Relaxed point defects in Ba3In4O9 (R32)

Each is one defect in a periodic cell, named by the atoms that it adds and removes. Nearby atoms may have rearranged, and its site needn't be the most stable one. Unless it was free, the lattice is the bulk crystal's, which may come from another functional.

One O vacancy (Ba12In16O35), relaxed in r2SCAN:
63
Lattice="-5.9101 -3.4122 8.1587 0 6.8244 8.1587 0 0 -24.4761" pbc="T T T"
O -1.642 0.501 -19.02
In -0.013 0.013 -17.583
O -0.291 1.688 -16.263
In -0.014 3.421 -15.093
In -2.979 -1.707 -15.039
O -3.398 -0.177 -13.517
O -0.447 4.881 -13.518
In -2.812 1.727 -12.647
In -0.02 6.803 -12.43
In -0.015 3.415 -11.921
O -4.236 2.355 -11.013
O -4.744 -2.223 -10.85
O -2.631 -0.042 -10.714
Ba -5.865 0.125 -10.318
Ba -0.019 0.119 -10.303
O -1.242 2.802 -10.33
Ba -2.886 5.009 -10.256
In -2.901 1.711 -9.44
Ba -2.935 -1.679 -8.408
O -4.422 0.777 -8.183
O -1.38 5.8 -8.154
O -1.518 0.882 -8.067
O -3.15 3.384 -8.101
Ba -0.026 3.385 -8.038
In -0.033 -0.016 -6.93
Ba -2.961 1.655 -6.034
O -0.245 1.665 -5.483
O -4.68 -0.837 -5.43
O -4.208 3.924 -5.4
O -1.409 4.588 -5.429
In -0.015 3.437 -4.277
In -2.99 5.095 -3.858
O -4.24 -0.953 -2.775
O -5.514 1.863 -2.766
O -1.619 3.861 -2.727
O -1.33 -0.673 -2.408
Ba -2.926 1.611 -2.129
O -3.104 -0.011 0.033
Ba -0.005 0.006 -0.008
O -1.356 2.381 -0.038
O -4.322 2.727 -0.044
O -0.21 5.11 -0.045
In -2.925 1.715 1.22
Ba -3.078 -1.685 2.113
Ba -5.829 3.344 2.072
Ba -0.036 3.462 2.084
O -4.256 0.708 2.693
O -1.392 1.095 2.7
O -3.171 3.308 2.684
O -1.374 5.876 2.832
In -2.997 5.06 3.847
In -2.958 1.685 4.241
O -5.477 -1.584 5.375
O -4.704 1.195 5.427
O -2.628 3.495 5.416
In -5.896 -0.008 6.858
In -2.899 5.136 6.904
Ba -3.009 1.725 7.875
O -4.334 -0.7 8.13
O -4.433 4.195 8.069
O -1.507 4.302 8.238
O -4.468 2.748 10.762
In -5.84 3.424 12.434

One interstitial Ag atom (AgBa9In12O27), relaxed in r2SCAN with the lattice free:
49
Lattice="0.3299 -3.2879 8.1299 -0.0799 -10.4572 -0.2482 9.0976 -5.1594 0.2632" pbc="T T T"
O 7.622 -13.185 0.048
Ba 6.055 -10.503 0.01
O 1.628 -2.789 0.02
Ba 0.021 -0.065 0.045
O 5.821 -5.234 0.17
In 5.829 -13.973 1.249
In 2.859 -8.77 1.177
In 8.988 -8.741 1.448
Ba 2.867 -12.177 1.896
Ba 5.992 -7.183 2.007
Ba 8.968 -12.228 2.137
O 1.055 -9.534 2.142
O 7.136 -9.479 2.322
O 3.989 -4.192 2.375
O 4.096 -9.735 2.75
O 2.823 -7.171 2.711
O 7.061 -14.974 2.816
O 5.878 -12.345 2.769
O 0.842 -4.673 2.845
O 9.031 -7.121 2.969
In 2.698 -5.256 3.625
In 8.958 -15.65 3.75
In 5.974 -10.399 3.705
Ag 5.284 -5.239 4.198
In 3.398 -8.457 4.373
In 0.334 -3.237 4.411
In 6.536 -13.455 4.506
O 0.647 -11.737 5.085
O 7.004 -11.553 5.258
O 8.129 -14.524 5.43
O 5.064 -9.433 5.401
O 3.758 -6.497 5.354
O 2.042 -4.179 5.379
O 1.975 -9.018 5.713
O 4.976 -14.067 5.758
Ba 3.35 -11.93 5.965
Ba 0.454 -6.752 5.991
O 8.041 -8.91 6.06
Ba 6.624 -6.796 6.388
In 0.42 -10.196 6.673
In 6.504 -10.176 6.906
In 3.487 -4.93 6.925
O 4.934 -16.12 8.017
O 3.033 -13.741 7.985
O 1.933 -10.934 7.994
O 4.954 -11.321 8.061
Ba 3.373 -8.509 8.057
O 8.042 -10.921 8.224
O 9.209 -13.705 8.257
